Relaxed crystal structures

Ba2AuN (R-3m), relaxed in r2SCAN+rVV10:
{"group": "R-3m", "cell": {"a": 4.027, "c": 23.529}, "sites": [["Ba", "6c", 0, 0, 0.27], ["N", "3a", 0, 0, 0], ["Au", "3b", 0, 0, 0.5]]}

Ba2AuN (P63/mmc), relaxed in r2SCAN+rVV10:
{"group": "P6_3/mmc", "cell": {"a": 4.025, "c": 15.73}, "sites": [["Ba", "4f", "1/3", "2/3", 0.0948], ["N", "2a", 0, 0, 0], ["Au", "2d", "1/3", "2/3", 0.75]]}

Ba2AuN (Cmcm), relaxed in r2SCAN+rVV10:
{"group": "Cmcm", "cell": {"a": 3.839, "b": 19.893, "c": 5.609}, "sites": [["Ba", "4c", 0, 0.2126, 0.75], ["Ba", "4c", 0.5, 0.0972, 0.25], ["N", "4c", 0, 0.1918, 0.25], ["Au", "4c", 0, 0.0422, 0.75]]}

Ba2AuN (Pbcm), relaxed in r2SCAN+rVV10:
{"group": "Pbcm", "cell": {"a": 3.799, "b": 20.437, "c": 5.295}, "sites": [["Ba", "4d", 0.201, 0.0402, 0.25], ["Ba", "4d", 0.137, 0.8479, 0.25], ["Au", "4d", 0.3737, 0.2099, 0.25], ["N", "4d", 0.4014, 0.4404, 0.25]]}

Ba4PtN2 (P2/m), relaxed in r2SCAN+rVV10:
{"group": "P2/m", "cell": {"a": 6.748, "b": 4.072, "c": 7.775, "beta": 106.37}, "sites": [["Ba", "2m", 0.731, 0, 0.1949], ["Ba", "2n", 0.2417, 0.5, 0.2074], ["N", "1a", 0, 0, 0], ["N", "1e", 0.5, 0.5, 0], ["Pt", "1g", 0.5, 0, 0.5]]}

Ba2AuN (Fd-3m), relaxed in r2SCAN+rVV10:
{"group": "Fd-3m", "origin": 2, "cell": {"a": 12.121}, "sites": [["Ba", "32e", 0.2679, 0.2679, 0.2679], ["N", "16d", 0.5, 0.5, 0.5], ["Au", "16c", 0, 0, 0]]}
